Relaxed structures from a DFT study of gaseous CoH(CO)2; name: dicarbonylhydridocobalt

They can include metastable forms and fragments. An ion may have rearranged or come apart. Learned potentials proposed many of the starting structures.

The cation of CoH(CO)2 (2 C, 1 Co, 1 H and 2 O atoms, charge +1, doublet), relaxed in ωB97X-D3(BJ):
6
pbc="F F F"
Co -0.106 0.304 0.334
H 0.223 -0.638 -0.703
C 0.475 1.572 -0.946
O 0.833 2.252 -1.756
C -0.584 -1.261 1.289
O -0.842 -2.23 1.781

The anion of CoH(CO)2 (2 C, 1 Co, 1 H and 2 O atoms, charge -1, doublet), relaxed in ωB97X-D3(BJ):
6
pbc="F F F"
Co -0.091 0.097 0.32
H -0.517 0.553 1.823
C -1.389 0.307 -0.868
O -2.241 0.447 -1.647
C 1.572 -0.505 0.219
O 2.665 -0.899 0.153
